Relaxed structures from a DFT study of Al at the coincidence interface of Ir(111) with N-terminated TiN(111)

They can include metastable forms and reference structures, such as a clean host or a free molecule. Learned potentials proposed many of the starting structures, and made any amorphous part.

A slab (AlIr92N52Ti39), relaxed in r2SCAN with the first 42 atoms held:
184
Lattice="10.8748 0 0 -5.4374 9.4178 0 0 0 32.82" pbc="T T F"
Ti 7.55 0.943 12.436
Ti 2.505 2.425 12.401
Ti 5.468 3.04 12.425
Ti 3.389 5.272 12.439
Ti 1.255 7.512 12.445
Ti 4.16 8.182 12.442
Ti -3.866 8.955 12.449
Ti 4.538 0.226 12.466
Ti -0.409 1.743 12.467
Ti 8.428 3.881 12.514
Ti 0.479 4.67 12.451
Ti 6.262 5.952 12.511
Ti -1.74 6.808 12.533
N 2.851 0.74 13.329
N 0.884 2.955 13.33
N 3.794 3.553 13.324
N 10.812 0.065 13.394
N 5.825 1.366 13.387
N 6.695 4.219 13.409
N -1.159 5.136 13.415
N 1.765 5.807 13.392
N 4.616 6.474 13.442
N -3.465 7.292 13.416
N -0.461 7.974 13.44
N 8.801 2.199 13.454
N 2.506 8.688 13.609
Ir -0.15 0.739 15.307
Ir 2.589 0.84 15.314
Ir 7.947 0.832 15.347
Ir 5.299 0.951 15.302
Ir -1.645 3.09 15.284
Ir 1.109 3.146 15.314
Ir 3.842 3.274 15.309
Ir 6.533 3.368 15.304
Ir -0.319 5.431 15.304
Ir 2.393 5.567 15.305
Ir 5.172 5.687 15.282
Ir -4.112 7.881 15.308
Ir -1.414 7.909 15.284
Ir 1.184 7.924 15.351
Ir 3.858 7.929 15.352
Ir -2.922 5.562 15.462
N 2.925 0.715 6.504
N 5.857 1.442 6.509
N 8.78 2.173 6.516
N 0.831 2.898 6.504
N 3.767 3.619 6.501
N 6.696 4.344 6.516
N -1.258 5.071 6.519
N 1.671 5.795 6.51
N 4.605 6.517 6.514
N -3.348 7.238 6.519
N -0.422 7.96 6.517
N 2.509 8.69 6.512
N 5.434 9.413 6.512
Ti 1.253 1.207 7.239
Ti 4.18 1.926 7.234
Ti 2.092 4.101 7.236
Ti 5.021 4.828 7.249
Ti 9.198 0.482 7.252
Ti 7.104 2.653 7.256
Ti -0.841 3.379 7.256
Ti -2.929 5.551 7.268
Ti 0.001 6.269 7.261
Ti 2.931 7 7.25
Ti 5.859 7.729 7.259
Ti -2.091 8.445 7.256
Ti 0.834 9.167 7.252
N 4.594 0.233 8.787
N 7.529 0.961 8.792
N -0.42 1.693 8.786
N 2.508 2.411 8.778
N 5.444 3.137 8.788
N 8.366 3.868 8.808
N 0.41 4.591 8.793
N 3.35 5.306 8.782
N 6.28 6.03 8.807
N -1.681 6.755 8.812
N 1.252 7.483 8.794
N 4.181 8.206 8.792
N -3.767 8.923 8.794
Ti 10.839 0.026 9.909
Ti 2.92 0.706 9.874
Ti 5.848 1.399 9.902
Ti 8.75 2.166 9.927
Ti 0.819 2.911 9.877
Ti 3.782 3.621 9.864
Ti 6.695 4.333 9.918
Ti -1.253 5.077 9.927
Ti 1.712 5.805 9.905
Ti 4.616 6.545 9.922
Ti -3.358 7.244 9.926
Ti -0.401 7.939 9.931
Ti 2.51 8.685 9.913
N 9.193 0.479 11.139
N 1.239 1.211 11.084
N 4.182 1.914 11.078
N 7.115 2.635 11.124
N -0.839 3.385 11.118
N 2.102 4.109 11.08
N 5.026 4.821 11.108
N 0.012 6.288 11.129
N 2.932 7.006 11.136
N 5.837 7.729 11.126
N -2.102 8.446 11.119
N 0.84 9.165 11.138
N -2.93 5.551 11.16
Ir 1.196 0.068 17.504
Ir 3.9 0.082 17.516
Ir 6.591 0.082 17.528
Ir 9.327 0.064 17.526
Ir -0.203 2.394 17.506
Ir 2.518 2.422 17.503
Ir 7.92 2.409 17.497
Ir 5.215 2.457 17.502
Ir -1.571 4.727 17.542
Ir 1.134 4.744 17.503
Ir 3.848 4.789 17.509
Ir 6.553 4.806 17.539
Ir -2.876 7.148 17.547
Ir -0.175 7.113 17.512
Ir 2.507 7.119 17.532
Ir 5.239 7.163 17.499
Ir 1.151 1.633 19.735
Ir 3.876 1.646 19.745
Ir 6.593 1.644 19.715
Ir 9.307 1.632 19.722
Ir -0.214 3.985 19.728
Ir 2.507 3.991 19.739
Ir 5.235 3.997 19.744
Ir 7.948 3.988 19.732
Ir -1.567 6.342 19.746
Ir 1.157 6.341 19.732
Ir 6.588 6.345 19.731
Ir 3.872 6.353 19.729
Ir -2.919 8.691 19.74
Ir -0.188 8.704 19.737
Ir 2.519 8.7 19.727
Ir 5.238 8.698 19.712
Ir -0.203 0.852 21.942
Ir 5.231 0.861 21.935
Ir 2.514 5.553 21.945
Ir -4.28 7.919 21.95
Ir 7.957 0.849 21.964
Ir 2.511 0.855 21.966
Ir -1.568 3.197 21.958
Ir 1.159 3.202 21.961
Ir 3.875 3.201 21.977
Ir 6.583 3.209 21.95
Ir -0.199 5.548 21.961
Ir -2.922 5.56 21.961
Ir 5.231 5.563 21.969
Ir -1.56 7.91 21.973
Ir 1.165 7.925 21.968
Ir 3.874 7.903 21.961
Ir 1.13 0.068 24.141
Ir 3.905 0.073 24.133
Ir 1.183 4.793 24.146
Ir -2.92 7.13 24.131
Ir -0.179 7.146 24.146
Ir 9.319 0.046 24.185
Ir 6.625 0.084 24.175
Ir -0.238 2.394 24.198
Ir 2.535 2.435 24.158
Ir 7.96 2.413 24.19
Ir 5.237 2.455 24.184
Ir -1.575 4.75 24.15
Ir 3.876 4.782 24.201
Ir 6.543 4.775 24.189
Ir 2.531 7.116 24.196
Ir 5.192 7.091 24.204
Ir 1.187 1.602 26.301
Ir 3.858 1.599 26.3
Ir 6.552 1.75 26.298
Ir 2.38 3.918 26.294
Ir -0.235 4.018 26.302
Ir 7.916 3.977 26.289
Ir -1.545 6.343 26.329
Ir 1.081 6.308 26.302
Ir 6.714 6.409 26.286
Ir -2.881 8.711 26.329
Ir -0.198 8.699 26.323
Al 2.506 8.723 26.318
Ir 5.314 8.69 26.295

A slab (AlIr92N52Ti39), relaxed in r2SCAN with the first 42 atoms held:
184
Lattice="10.8748 0 0 -5.4374 9.4178 0 0 0 32.82" pbc="T T F"
Ti 7.55 0.943 12.436
Ti 2.505 2.425 12.401
Ti 5.468 3.04 12.425
Ti 3.389 5.272 12.439
Ti 1.255 7.512 12.445
Ti 4.16 8.182 12.442
Ti -3.866 8.955 12.449
Ti 4.538 0.226 12.466
Ti -0.409 1.743 12.467
Ti 8.428 3.881 12.514
Ti 0.479 4.67 12.451
Ti 6.262 5.952 12.511
Ti -1.74 6.808 12.533
N 2.851 0.74 13.329
N 0.884 2.955 13.33
N 3.794 3.553 13.324
N 10.812 0.065 13.394
N 5.825 1.366 13.387
N 6.695 4.219 13.409
N -1.159 5.136 13.415
N 1.765 5.807 13.392
N 4.616 6.474 13.442
N -3.465 7.292 13.416
N -0.461 7.974 13.44
N 8.801 2.199 13.454
N 2.506 8.688 13.609
Ir -0.15 0.739 15.307
Ir 2.589 0.84 15.314
Ir 7.947 0.832 15.347
Ir 5.299 0.951 15.302
Ir -1.645 3.09 15.284
Ir 1.109 3.146 15.314
Ir 3.842 3.274 15.309
Ir 6.533 3.368 15.304
Ir -0.319 5.431 15.304
Ir 2.393 5.567 15.305
Ir 5.172 5.687 15.282
Ir -4.112 7.881 15.308
Ir -1.414 7.909 15.284
Ir 1.184 7.924 15.351
Ir 3.858 7.929 15.352
Ir -2.922 5.562 15.462
N 2.924 0.716 6.504
N 5.857 1.442 6.509
N 8.78 2.174 6.516
N 0.831 2.898 6.504
N 3.767 3.619 6.501
N 6.696 4.344 6.516
N -1.259 5.071 6.519
N 1.671 5.795 6.51
N 4.605 6.518 6.514
N -3.348 7.238 6.519
N -0.422 7.961 6.517
N 2.508 8.69 6.512
N 5.434 9.414 6.511
Ti 1.253 1.207 7.239
Ti 4.18 1.926 7.234
Ti 2.092 4.101 7.236
Ti 5.021 4.828 7.249
Ti 2.931 7 7.25
Ti 9.198 0.483 7.252
Ti 7.103 2.654 7.256
Ti -0.842 3.379 7.256
Ti -2.929 5.551 7.268
Ti 0 6.269 7.261
Ti 5.859 7.729 7.259
Ti -2.092 8.445 7.256
Ti 0.834 9.168 7.252
N 4.594 0.233 8.787
N 7.529 0.962 8.792
N -0.42 1.693 8.787
N 2.508 2.411 8.778
N 5.444 3.137 8.788
N 8.366 3.868 8.808
N 0.41 4.591 8.793
N 3.35 5.306 8.783
N 6.28 6.03 8.807
N -1.682 6.755 8.812
N 1.251 7.483 8.794
N 4.181 8.206 8.792
N -3.767 8.924 8.794
Ti 10.838 0.026 9.908
Ti 2.919 0.706 9.873
Ti 5.848 1.399 9.902
Ti 8.75 2.167 9.926
Ti 0.819 2.911 9.877
Ti 3.782 3.62 9.865
Ti 6.695 4.333 9.919
Ti -1.253 5.077 9.928
Ti 1.711 5.805 9.905
Ti 4.616 6.544 9.922
Ti -3.357 7.244 9.926
Ti -0.401 7.939 9.932
Ti 2.51 8.685 9.914
N 9.194 0.479 11.139
N 1.239 1.211 11.084
N 4.182 1.914 11.078
N 7.115 2.635 11.124
N -0.84 3.385 11.119
N 2.101 4.109 11.08
N 5.026 4.822 11.108
N 0.012 6.288 11.13
N 2.932 7.006 11.136
N 5.836 7.729 11.126
N -2.102 8.445 11.119
N 0.84 9.166 11.138
N -2.93 5.551 11.16
Ir 1.197 0.066 17.503
Ir 3.901 0.078 17.518
Ir 6.591 0.083 17.529
Ir 9.327 0.066 17.526
Ir -0.203 2.395 17.504
Ir 2.517 2.421 17.494
Ir 7.92 2.411 17.499
Ir 5.213 2.456 17.501
Ir -1.571 4.73 17.541
Ir 1.136 4.746 17.503
Ir 3.848 4.79 17.509
Ir 6.555 4.808 17.539
Ir -0.177 7.114 17.514
Ir 2.507 7.117 17.53
Ir 5.241 7.164 17.501
Ir -2.875 7.148 17.556
Ir 1.156 1.639 19.722
Ir 3.875 1.649 19.74
Ir 6.592 1.646 19.715
Ir 9.309 1.633 19.722
Ir -0.208 3.984 19.725
Ir 2.511 3.988 19.741
Ir 5.235 3.996 19.741
Ir 7.948 3.987 19.731
Ir 1.161 6.339 19.732
Ir 6.587 6.344 19.741
Ir 3.872 6.351 19.731
Ir -2.919 8.698 19.749
Ir -0.188 8.708 19.742
Ir 2.52 8.698 19.72
Ir 5.238 8.7 19.713
Ir -1.562 6.341 19.758
Ir 2.514 0.846 21.944
Ir -0.208 0.853 21.945
Ir -0.211 5.557 21.944
Ir 5.239 0.853 21.958
Ir 7.955 0.852 21.953
Ir -1.568 3.203 21.952
Ir 1.161 3.204 21.955
Ir 3.871 3.203 21.976
Ir 6.579 3.213 21.955
Ir -2.922 5.559 21.97
Ir 2.515 5.566 21.971
Ir 5.245 5.568 21.962
Ir -4.279 7.921 21.956
Ir -1.559 7.914 21.986
Ir 1.164 7.916 21.963
Ir 3.879 7.905 21.955
Ir 1.141 0.079 24.15
Ir 3.879 0.082 24.149
Ir 1.179 4.777 24.146
Ir -2.923 7.132 24.148
Ir -0.187 7.124 24.145
Ir 6.606 0.076 24.154
Ir 9.317 0.07 24.168
Ir -0.22 2.413 24.198
Ir 2.526 2.442 24.159
Ir 7.952 2.423 24.173
Ir 5.231 2.465 24.192
Ir -1.565 4.757 24.155
Ir 3.877 4.778 24.203
Ir 6.543 4.774 24.201
Ir 2.553 7.11 24.188
Ir 5.211 7.093 24.195
Ir 1.148 1.631 26.301
Ir 3.876 1.571 26.314
Ir 6.622 1.671 26.283
Al 2.434 3.947 26.308
Ir -0.215 3.987 26.3
Ir 7.929 3.95 26.288
Ir -1.539 6.325 26.33
Ir 1.102 6.378 26.311
Ir 6.712 6.417 26.294
Ir -2.927 8.729 26.332
Ir -0.172 8.716 26.333
Ir 2.562 8.707 26.283
Ir 5.187 8.703 26.287

A slab (AlIr92N52Ti39), relaxed in r2SCAN with the first 42 atoms held:
184
Lattice="10.8748 0 0 -5.4374 9.4178 0 0 0 32.82" pbc="T T F"
Ti 7.55 0.943 12.436
Ti 2.505 2.425 12.401
Ti 5.468 3.04 12.425
Ti 3.389 5.272 12.439
Ti 1.255 7.512 12.445
Ti 4.16 8.182 12.442
Ti -3.866 8.955 12.449
Ti 4.538 0.226 12.466
Ti -0.409 1.743 12.467
Ti 8.428 3.881 12.514
Ti 0.479 4.67 12.451
Ti 6.262 5.952 12.511
Ti -1.74 6.808 12.533
N 2.851 0.74 13.329
N 0.884 2.955 13.33
N 3.794 3.553 13.324
N 10.812 0.065 13.394
N 5.825 1.366 13.387
N 6.695 4.219 13.409
N -1.159 5.136 13.415
N 1.765 5.807 13.392
N 4.616 6.474 13.442
N -3.465 7.292 13.416
N -0.461 7.974 13.44
N 8.801 2.199 13.454
N 2.506 8.688 13.609
Ir -0.15 0.739 15.307
Ir 2.589 0.84 15.314
Ir 7.947 0.832 15.347
Ir 5.299 0.951 15.302
Ir -1.645 3.09 15.284
Ir 1.109 3.146 15.314
Ir 3.842 3.274 15.309
Ir 6.533 3.368 15.304
Ir -0.319 5.431 15.304
Ir 2.393 5.567 15.305
Ir 5.172 5.687 15.282
Ir -4.112 7.881 15.308
Ir -1.414 7.909 15.284
Ir 1.184 7.924 15.351
Ir 3.858 7.929 15.352
Ir -2.922 5.562 15.462
N 2.925 0.715 6.504
N 5.857 1.442 6.509
N 8.78 2.173 6.516
N 0.831 2.898 6.504
N 3.767 3.619 6.501
N 6.696 4.344 6.516
N -1.258 5.071 6.519
N 1.671 5.795 6.51
N 4.605 6.517 6.514
N -3.348 7.237 6.519
N -0.422 7.96 6.517
N 2.508 8.689 6.512
N 5.434 9.413 6.512
Ti 1.253 1.207 7.239
Ti 4.18 1.926 7.234
Ti 2.092 4.101 7.236
Ti 5.021 4.828 7.249
Ti 9.198 0.482 7.252
Ti 7.103 2.653 7.256
Ti -0.842 3.379 7.256
Ti -2.929 5.551 7.268
Ti 0 6.269 7.261
Ti 2.931 6.999 7.25
Ti 5.859 7.729 7.259
Ti -2.092 8.445 7.256
Ti 0.834 9.167 7.251
N 4.594 0.233 8.787
N 7.529 0.961 8.792
N -0.42 1.693 8.787
N 2.508 2.41 8.778
N 5.444 3.137 8.788
N 8.366 3.868 8.808
N 0.41 4.59 8.793
N 3.35 5.306 8.783
N 6.28 6.029 8.807
N -1.682 6.755 8.812
N 1.252 7.483 8.794
N 4.181 8.206 8.792
N -3.767 8.923 8.794
Ti 10.839 0.026 9.909
Ti 2.919 0.705 9.873
Ti 5.848 1.399 9.902
Ti 8.75 2.166 9.927
Ti 0.819 2.911 9.877
Ti 3.781 3.62 9.864
Ti 6.695 4.333 9.918
Ti -1.253 5.076 9.928
Ti 1.711 5.805 9.905
Ti 4.616 6.544 9.922
Ti -3.357 7.244 9.927
Ti -0.402 7.938 9.931
Ti 2.51 8.685 9.914
N 9.194 0.479 11.139
N 1.239 1.21 11.084
N 4.182 1.914 11.078
N 7.115 2.634 11.124
N -0.84 3.384 11.119
N 2.102 4.108 11.08
N 5.026 4.821 11.108
N 0.012 6.288 11.13
N 2.932 7.006 11.136
N 5.836 7.729 11.127
N -2.102 8.445 11.119
N 0.84 9.166 11.138
N -2.93 5.551 11.16
Ir 1.195 0.066 17.502
Ir 3.901 0.078 17.516
Ir 6.591 0.083 17.528
Ir 9.328 0.066 17.526
Ir -0.204 2.393 17.503
Ir 2.516 2.419 17.496
Ir 7.918 2.411 17.498
Ir 5.213 2.457 17.502
Ir -1.573 4.73 17.543
Ir 1.134 4.744 17.502
Ir 3.851 4.791 17.508
Ir 6.553 4.807 17.547
Ir -2.877 7.144 17.548
Ir -0.175 7.113 17.513
Ir 2.508 7.117 17.532
Ir 5.239 7.16 17.501
Ir 1.155 1.636 19.729
Ir 3.87 1.643 19.741
Ir 6.593 1.644 19.715
Ir 9.309 1.632 19.719
Ir -0.208 3.986 19.725
Ir 2.507 3.987 19.731
Ir 7.951 3.988 19.738
Ir 1.159 6.338 19.734
Ir 6.586 6.347 19.745
Ir 3.869 6.351 19.735
Ir -2.918 8.694 19.734
Ir -0.188 8.707 19.739
Ir 2.519 8.698 19.72
Ir 5.238 8.7 19.712
Ir 5.231 3.994 19.751
Ir -1.563 6.344 19.75
Ir -1.582 3.212 21.941
Ir -4.278 7.911 21.929
Ir -0.21 0.853 21.956
Ir 2.511 0.856 21.961
Ir 5.242 0.854 21.956
Ir 7.958 0.854 21.956
Ir 1.161 3.202 21.954
Ir 3.882 3.205 21.953
Ir 6.581 3.211 21.962
Ir -0.201 5.549 21.967
Ir -2.921 5.564 21.968
Ir 2.512 5.563 21.97
Ir 5.234 5.563 21.98
Ir -1.562 7.913 21.978
Ir 1.164 7.919 21.96
Ir 3.881 7.911 21.955
Ir 3.882 0.077 24.15
Ir -2.931 7.141 24.134
Ir -0.188 7.141 24.146
Ir 1.134 0.08 24.159
Ir 6.613 0.079 24.156
Ir 9.321 0.077 24.186
Ir -0.226 2.414 24.169
Ir 2.515 2.413 24.154
Ir 7.954 2.422 24.183
Ir 5.223 2.468 24.191
Ir -1.579 4.755 24.156
Ir 1.185 4.766 24.169
Ir 3.873 4.768 24.188
Ir 6.542 4.775 24.208
Ir 2.554 7.105 24.184
Ir 5.217 7.101 24.182
Al 1.028 1.561 26.344
Ir 3.865 1.639 26.306
Ir 6.598 1.662 26.282
Ir 2.371 3.812 26.317
Ir 7.923 3.956 26.293
Ir -0.232 4.053 26.301
Ir 1.131 6.348 26.303
Ir -1.541 6.356 26.332
Ir 6.72 6.441 26.295
Ir 5.158 8.62 26.313
Ir -2.88 8.726 26.326
Ir -0.173 8.729 26.337
Ir 2.552 8.681 26.286

A slab (AlIr93N52Ti39), relaxed in r2SCAN with the first 42 atoms held:
185
Lattice="10.8748 0 0 -5.4374 9.4178 0 0 0 32.82" pbc="T T F"
Ti 7.55 0.943 12.436
Ti 2.505 2.425 12.401
Ti 5.468 3.04 12.425
Ti 3.389 5.272 12.439
Ti 1.255 7.512 12.445
Ti 4.16 8.182 12.442
Ti -3.866 8.955 12.449
Ti 4.538 0.226 12.466
Ti -0.409 1.743 12.467
Ti 8.428 3.881 12.514
Ti 0.479 4.67 12.451
Ti 6.262 5.952 12.511
Ti -1.74 6.808 12.533
N 2.851 0.74 13.329
N 0.884 2.955 13.33
N 3.794 3.553 13.324
N 10.812 0.065 13.394
N 5.825 1.366 13.387
N 6.695 4.219 13.409
N -1.159 5.136 13.415
N 1.765 5.807 13.392
N 4.616 6.474 13.442
N -3.465 7.292 13.416
N -0.461 7.974 13.44
N 8.801 2.199 13.454
N 2.506 8.688 13.609
Ir -0.15 0.739 15.307
Ir 2.589 0.84 15.314
Ir 7.947 0.832 15.347
Ir 5.299 0.951 15.302
Ir -1.645 3.09 15.284
Ir 1.109 3.146 15.314
Ir 3.842 3.274 15.309
Ir 6.533 3.368 15.304
Ir -0.319 5.431 15.304
Ir 2.393 5.567 15.305
Ir 5.172 5.687 15.282
Ir -4.112 7.881 15.308
Ir -1.414 7.909 15.284
Ir 1.184 7.924 15.351
Ir 3.858 7.929 15.352
Ir -2.922 5.562 15.462
Al 4.189 1.922 5.462
N 3.026 0.807 6.406
N 5.736 1.475 6.407
N 3.804 3.488 6.402
N 0.017 0.006 6.492
N 8.761 2.176 6.493
N 0.841 2.892 6.483
N 6.695 4.34 6.494
N -1.254 5.069 6.506
N 1.684 5.768 6.487
N 4.613 6.498 6.494
N -3.327 7.254 6.498
N -0.417 7.963 6.493
N 2.497 8.694 6.489
Ti 1.262 1.215 7.229
Ti 7.093 2.66 7.242
Ti 2.098 4.081 7.226
Ti 5.03 4.824 7.239
Ti 2.934 6.995 7.248
Ti -2.071 8.449 7.245
Ti 0.832 9.159 7.242
Ti 9.2 0.484 7.25
Ti -0.856 3.375 7.267
Ti -2.916 5.562 7.276
Ti 0.015 6.251 7.268
Ti 5.869 7.73 7.259
Ti 4.191 1.918 7.843
N -0.425 1.688 8.748
N 3.36 5.288 8.744
N 4.604 0.205 8.777
N 7.514 0.961 8.755
N 2.49 2.418 8.769
N 5.465 3.142 8.778
N 8.38 3.863 8.77
N 0.414 4.601 8.758
N 6.281 6.036 8.768
N -1.687 6.751 8.777
N 1.264 7.479 8.75
N 4.183 8.205 8.753
N -3.754 8.936 8.756
Ti 10.834 0.021 9.903
Ti 8.785 2.171 9.919
Ti 0.872 2.902 9.869
Ti 3.771 3.669 9.949
Ti 6.672 4.293 9.912
Ti -1.253 5.074 9.922
Ti 1.687 5.831 9.896
Ti 4.614 6.547 9.914
Ti -3.369 7.212 9.923
Ti -0.424 7.988 9.92
Ti 2.517 8.683 9.906
Ti 2.886 0.668 9.959
Ti 5.898 1.392 9.978
N 9.197 0.477 11.129
N 1.221 1.213 11.095
N 4.181 1.91 11.112
N 7.133 2.64 11.134
N -0.858 3.388 11.112
N 2.091 4.12 11.091
N 5.037 4.838 11.122
N 0.023 6.272 11.121
N 2.932 7.009 11.125
N 5.836 7.728 11.116
N -2.105 8.426 11.135
N -2.916 5.563 11.153
N 0.851 9.148 11.154
Ir 1.196 0.067 17.503
Ir 3.901 0.079 17.517
Ir 6.59 0.082 17.528
Ir 9.326 0.064 17.526
Ir -0.204 2.393 17.505
Ir 2.517 2.421 17.495
Ir 7.919 2.41 17.498
Ir 5.213 2.456 17.502
Ir -1.571 4.727 17.54
Ir 1.134 4.746 17.504
Ir 3.848 4.79 17.509
Ir 6.552 4.806 17.538
Ir -2.876 7.148 17.546
Ir -0.175 7.114 17.514
Ir 2.506 7.117 17.531
Ir 5.238 7.163 17.498
Ir 1.156 1.637 19.725
Ir 3.872 1.646 19.742
Ir 6.591 1.646 19.716
Ir 9.309 1.633 19.723
Ir -0.21 3.986 19.728
Ir 2.51 3.987 19.735
Ir 5.234 3.997 19.744
Ir 7.948 3.989 19.732
Ir -1.568 6.343 19.749
Ir 1.158 6.338 19.734
Ir 6.588 6.345 19.732
Ir 3.871 6.351 19.733
Ir -2.92 8.693 19.74
Ir -0.189 8.708 19.742
Ir 2.518 8.698 19.721
Ir 5.238 8.7 19.713
Ir -4.278 7.921 21.947
Ir -0.21 0.853 21.95
Ir 2.512 0.861 21.963
Ir 5.242 0.852 21.958
Ir 7.955 0.852 21.954
Ir -1.569 3.203 21.957
Ir 1.163 3.205 21.955
Ir 3.874 3.2 21.972
Ir 6.58 3.211 21.953
Ir -0.2 5.549 21.963
Ir -2.922 5.56 21.962
Ir 2.514 5.569 21.967
Ir 5.235 5.563 21.972
Ir -1.564 7.911 21.977
Ir 1.165 7.92 21.963
Ir 3.878 7.908 21.952
Ir 1.132 0.065 24.147
Ir 3.891 0.069 24.145
Ir 1.174 4.785 24.148
Ir -2.927 7.131 24.139
Ir -0.192 7.141 24.143
Ir 6.608 0.077 24.161
Ir 9.312 0.073 24.175
Ir -0.238 2.404 24.189
Ir 2.531 2.431 24.16
Ir 7.952 2.42 24.18
Ir 5.228 2.466 24.198
Ir -1.58 4.758 24.152
Ir 3.879 4.781 24.2
Ir 6.541 4.772 24.198
Ir 2.55 7.107 24.193
Ir 5.206 7.093 24.191
Ir 1.174 1.601 26.3
Ir 3.845 1.605 26.306
Ir 6.617 1.668 26.287
Ir 2.385 3.917 26.294
Ir -0.227 4.028 26.299
Ir 7.923 3.959 26.29
Ir -1.55 6.346 26.325
Ir 1.113 6.337 26.303
Ir 6.707 6.416 26.292
Ir -2.915 8.711 26.327
Ir -0.168 8.72 26.328
Ir 2.554 8.706 26.285
Ir 5.19 8.694 26.289

A slab (AlIr92N52Ti39), relaxed in r2SCAN with the first 42 atoms held:
184
Lattice="10.8748 0 0 -5.4374 9.4178 0 0 0 32.82" pbc="T T F"
Ti 7.55 0.943 12.436
Ti 2.505 2.425 12.401
Ti 5.468 3.04 12.425
Ti 3.389 5.272 12.439
Ti 1.255 7.512 12.445
Ti 4.16 8.182 12.442
Ti -3.866 8.955 12.449
Ti 4.538 0.226 12.466
Ti -0.409 1.743 12.467
Ti 8.428 3.881 12.514
Ti 0.479 4.67 12.451
Ti 6.262 5.952 12.511
Ti -1.74 6.808 12.533
N 2.851 0.74 13.329
N 0.884 2.955 13.33
N 3.794 3.553 13.324
N 10.812 0.065 13.394
N 5.825 1.366 13.387
N 6.695 4.219 13.409
N -1.159 5.136 13.415
N 1.765 5.807 13.392
N 4.616 6.474 13.442
N -3.465 7.292 13.416
N -0.461 7.974 13.44
N 8.801 2.199 13.454
N 2.506 8.688 13.609
Ir -0.15 0.739 15.307
Ir 2.589 0.84 15.314
Ir 7.947 0.832 15.347
Ir 5.299 0.951 15.302
Ir -1.645 3.09 15.284
Ir 1.109 3.146 15.314
Ir 3.842 3.274 15.309
Ir 6.533 3.368 15.304
Ir -0.319 5.431 15.304
Ir 2.393 5.567 15.305
Ir 5.172 5.687 15.282
Ir -4.112 7.881 15.308
Ir -1.414 7.909 15.284
Ir 1.184 7.924 15.351
Ir 3.858 7.929 15.352
Ir -2.922 5.562 15.462
N 2.924 0.715 6.504
N 5.856 1.442 6.51
N 8.78 2.173 6.517
N 0.831 2.898 6.505
N 3.766 3.619 6.501
N 6.695 4.344 6.518
N -1.259 5.071 6.52
N 1.67 5.795 6.511
N 4.604 6.517 6.515
N -3.349 7.237 6.52
N -0.423 7.96 6.518
N 2.508 8.689 6.513
N 5.433 9.413 6.512
Ti 1.252 1.207 7.239
Ti 4.179 1.926 7.235
Ti 2.091 4.101 7.236
Ti 9.197 0.482 7.252
Ti 7.103 2.653 7.257
Ti -0.842 3.379 7.257
Ti 5.02 4.828 7.25
Ti -2.93 5.551 7.269
Ti 0 6.269 7.262
Ti 2.93 6.999 7.25
Ti 5.858 7.729 7.26
Ti -2.092 8.445 7.257
Ti 0.833 9.167 7.252
N 4.594 0.233 8.787
N 7.528 0.962 8.792
N -0.421 1.693 8.787
N 2.508 2.41 8.778
N 5.444 3.137 8.788
N 8.366 3.868 8.809
N 0.41 4.591 8.793
N 3.349 5.306 8.783
N 6.28 6.029 8.807
N -1.682 6.755 8.812
N 1.251 7.483 8.794
N 4.181 8.206 8.792
N -3.767 8.923 8.794
Ti 10.839 0.026 9.908
Ti 2.919 0.706 9.874
Ti 5.849 1.399 9.902
Ti 8.749 2.166 9.926
Ti 0.818 2.911 9.879
Ti 3.781 3.62 9.864
Ti 6.694 4.334 9.919
Ti -1.254 5.077 9.928
Ti 1.711 5.804 9.905
Ti 4.616 6.544 9.922
Ti -3.357 7.244 9.927
Ti -0.402 7.939 9.932
Ti 2.51 8.685 9.914
N 9.193 0.479 11.139
N 1.239 1.211 11.084
N 4.181 1.914 11.078
N 7.115 2.634 11.124
N -0.84 3.385 11.119
N 2.102 4.109 11.08
N 5.026 4.821 11.108
N 0.012 6.288 11.13
N 2.931 7.006 11.136
N 5.836 7.729 11.127
N -2.102 8.446 11.12
N 0.84 9.166 11.139
N -2.93 5.551 11.16
Ir 1.197 0.065 17.503
Ir 3.903 0.079 17.515
Ir 6.592 0.083 17.534
Ir 9.327 0.064 17.524
Ir -0.208 2.392 17.512
Ir 2.52 2.42 17.499
Ir 7.918 2.411 17.495
Ir 5.215 2.458 17.499
Ir -1.571 4.729 17.541
Ir 1.136 4.749 17.507
Ir 3.851 4.792 17.506
Ir 6.554 4.807 17.538
Ir -2.873 7.149 17.546
Ir -0.174 7.116 17.512
Ir 2.51 7.12 17.529
Ir 5.241 7.163 17.5
Ir 1.158 1.638 19.722
Ir 6.591 1.641 19.722
Ir 9.312 1.634 19.716
Ir 3.872 1.65 19.73
Ir -0.209 3.986 19.725
Ir 2.512 3.988 19.731
Ir 5.236 3.996 19.743
Ir 7.949 3.987 19.732
Ir -1.565 6.345 19.749
Ir 1.161 6.333 19.722
Ir 6.59 6.347 19.732
Ir 3.871 6.352 19.733
Ir -2.916 8.694 19.742
Ir -0.184 8.71 19.749
Ir 2.515 8.7 19.727
Ir 5.239 8.701 19.713
Ir -0.205 0.855 21.943
Ir -4.273 7.923 21.95
Ir 2.515 0.86 21.961
Ir 5.244 0.855 21.976
Ir 7.957 0.853 21.974
Ir -1.565 3.205 21.95
Ir 1.165 3.205 21.953
Ir 3.874 3.2 21.963
Ir 6.583 3.202 21.955
Ir -2.917 5.562 21.963
Ir -0.198 5.552 21.96
Ir 2.514 5.568 21.958
Ir 5.236 5.563 21.968
Ir -1.552 7.918 21.983
Ir 1.168 7.92 21.981
Ir 3.872 7.914 21.955
Ir 1.133 0.067 24.149
Ir 2.534 2.436 24.149
Ir 1.18 4.783 24.137
Ir -2.922 7.132 24.144
Ir -0.187 7.14 24.15
Ir 3.895 0.073 24.154
Al 6.608 0.075 24.161
Ir 9.336 0.067 24.16
Ir -0.243 2.4 24.184
Ir 7.959 2.441 24.166
Ir 5.223 2.468 24.201
Ir -1.578 4.757 24.155
Ir 3.887 4.784 24.2
Ir 6.54 4.767 24.199
Ir 2.55 7.099 24.197
Ir 5.202 7.093 24.193
Ir 6.605 1.632 26.241
Ir 2.516 8.714 26.237
Ir 1.178 1.61 26.293
Ir 3.85 1.601 26.299
Ir 2.391 3.92 26.284
Ir -0.218 4.025 26.292
Ir 7.937 3.953 26.281
Ir -1.552 6.337 26.324
Ir 1.112 6.343 26.296
Ir 6.708 6.417 26.289
Ir -2.922 8.712 26.327
Ir -0.166 8.721 26.307
Ir 5.194 8.709 26.28
